Relaxed structures: NaGeP

One point defect at a time was put into NaGeP: P vacancy; Ge-on-P antisite; H interstitial. The perfect cell has 24 atoms. Its lattice was held, and the atoms relaxed.

NaGeP (P63mc), relaxed in r2SCAN (our DFT code):
{"group": "P6_3mc", "cell": {"a": 3.644, "c": 11.265}, "sites": [["Ge", "2a", 0, 0, 0.21], ["Na", "2b", "1/3", "2/3", 0.001], ["P", "2b", "1/3", "2/3", 0.3132]]}

A neutral P vacancy in NaGeP (P63mc), 24-atom cell, relaxed in r2SCAN (our DFT code):
{"group": "P3m1", "cell": {"a": 7.288, "c": 11.265}, "sites": [["Ge", "1b", "1/3", "2/3", 0.2138], ["Ge", "1b", "1/3", "2/3", 0.7101], ["Ge", "3d", 0.3275, 0.1638, 0.7068], ["Ge", "3d", 0.3479, 0.174, 0.2113], ["Na", "1a", 0, 0, 0.0127], ["Na", "1c", "2/3", "1/3", 0.5034], ["Na", "3d", 0.1681, 0.3362, 0.4972], ["Na", "3d", 0.5036, 0.0072, 0.9986], ["P", "1c", "2/3", "1/3", 0.8042], ["P", "3d", 0.166, 0.3319, 0.8128], ["P", "3d", 0.5004, 0.0008, 0.3185]]}

A neutral P vacancy in NaGeP (P63mc), 24-atom cell, relaxed in PBEsol (VASP):
{"group": "P3m1", "cell": {"a": 7.234, "c": 11.327}, "sites": [["Ge", "1b", "1/3", "2/3", 0.2138], ["Ge", "1b", "1/3", "2/3", 0.7093], ["Ge", "3d", 0.3276, 0.1638, 0.7067], ["Ge", "3d", 0.3411, 0.1706, 0.212], ["Na", "1a", 0, 0, 0.0095], ["Na", "1c", "2/3", "1/3", 0.5037], ["Na", "3d", 0.1671, 0.3341, 0.4967], ["Na", "3d", 0.5036, 0.0072, 0.9996], ["P", "1c", "2/3", "1/3", 0.805], ["P", "3d", 0.1661, 0.3323, 0.8129], ["P", "3d", 0.5007, 0.0014, 0.3183]]}

A neutral Ge-on-P antisite in NaGeP (P63mc), 24-atom cell, relaxed in r2SCAN (our DFT code):
{"group": "P3m1", "cell": {"a": 7.288, "c": 11.265}, "sites": [["Ge", "1a", 0, 0, 0.3166], ["Ge", "1b", "1/3", "2/3", 0.2092], ["Ge", "1b", "1/3", "2/3", 0.7114], ["Ge", "3d", 0.3334, 0.1667, 0.7105], ["Ge", "3d", 0.3341, 0.1671, 0.2108], ["Na", "1a", 0, 0, 0.0083], ["Na", "1c", "2/3", "1/3", 0.4952], ["Na", "3d", 0.1693, 0.3387, 0.4985], ["Na", "3d", 0.502, 0.0041, 0.0057], ["P", "1c", "2/3", "1/3", 0.8126], ["P", "3d", 0.1663, 0.3325, 0.813], ["P", "3d", 0.5014, 0.0028, 0.3083]]}

A neutral Ge-on-P antisite in NaGeP (P63mc), 24-atom cell, relaxed in PBEsol (VASP):
{"group": "P3m1", "cell": {"a": 7.234, "c": 11.327}, "sites": [["Ge", "1a", 0, 0, 0.321], ["Ge", "1b", "1/3", "2/3", 0.209], ["Ge", "1b", "1/3", "2/3", 0.7112], ["Ge", "3d", 0.3334, 0.1667, 0.208], ["Ge", "3d", 0.3345, 0.1673, 0.7103], ["Na", "1a", 0, 0, 0.0059], ["Na", "1c", "2/3", "1/3", 0.4963], ["Na", "3d", 0.1695, 0.3391, 0.5009], ["Na", "3d", 0.5017, 0.0034, 0.0041], ["P", "1c", "2/3", "1/3", 0.814], ["P", "3d", 0.1662, 0.3324, 0.8132], ["P", "3d", 0.5016, 0.0033, 0.309]]}

A neutral H interstitial in NaGeP (P63mc), 24-atom cell, relaxed in r2SCAN (our DFT code):
{"group": "P3m1", "cell": {"a": 7.288, "c": 11.265}, "sites": [["Ge", "1b", "1/3", "2/3", 0.2037], ["Ge", "1b", "1/3", "2/3", 0.7404], ["Ge", "3d", 0.3346, 0.1673, 0.2056], ["Ge", "3d", 0.3393, 0.1696, 0.7008], ["H", "1b", "1/3", "2/3", 0.5968], ["Na", "1a", 0, 0, 0.0047], ["Na", "1c", "2/3", "1/3", 0.4912], ["Na", "3d", 0.1634, 0.3267, 0.4928], ["Na", "3d", 0.5021, 0.0041, 0.9984], ["P", "1a", 0, 0, 0.3069], ["P", "1c", "2/3", "1/3", 0.808], ["P", "3d", 0.0018, 0.5009, 0.3084], ["P", "3d", 0.1589, 0.3178, 0.8083]]}

A neutral H interstitial in NaGeP (P63mc), 24-atom cell, relaxed in PBEsol (VASP):
{"group": "P3m1", "cell": {"a": 7.234, "c": 11.327}, "sites": [["Ge", "1b", "1/3", "2/3", 0.2032], ["Ge", "1b", "1/3", "2/3", 0.7404], ["Ge", "3d", 0.3349, 0.1674, 0.2053], ["Ge", "3d", 0.3403, 0.1701, 0.7002], ["H", "1b", "1/3", "2/3", 0.5962], ["Na", "1a", 0, 0, 0.0055], ["Na", "1c", "2/3", "1/3", 0.4906], ["Na", "3d", 0.1634, 0.3268, 0.4929], ["Na", "3d", 0.5017, 0.0035, 0.9983], ["P", "1a", 0, 0, 0.3072], ["P", "1c", "2/3", "1/3", 0.809], ["P", "3d", 0.0021, 0.5011, 0.3087], ["P", "3d", 0.1578, 0.3156, 0.8087]]}
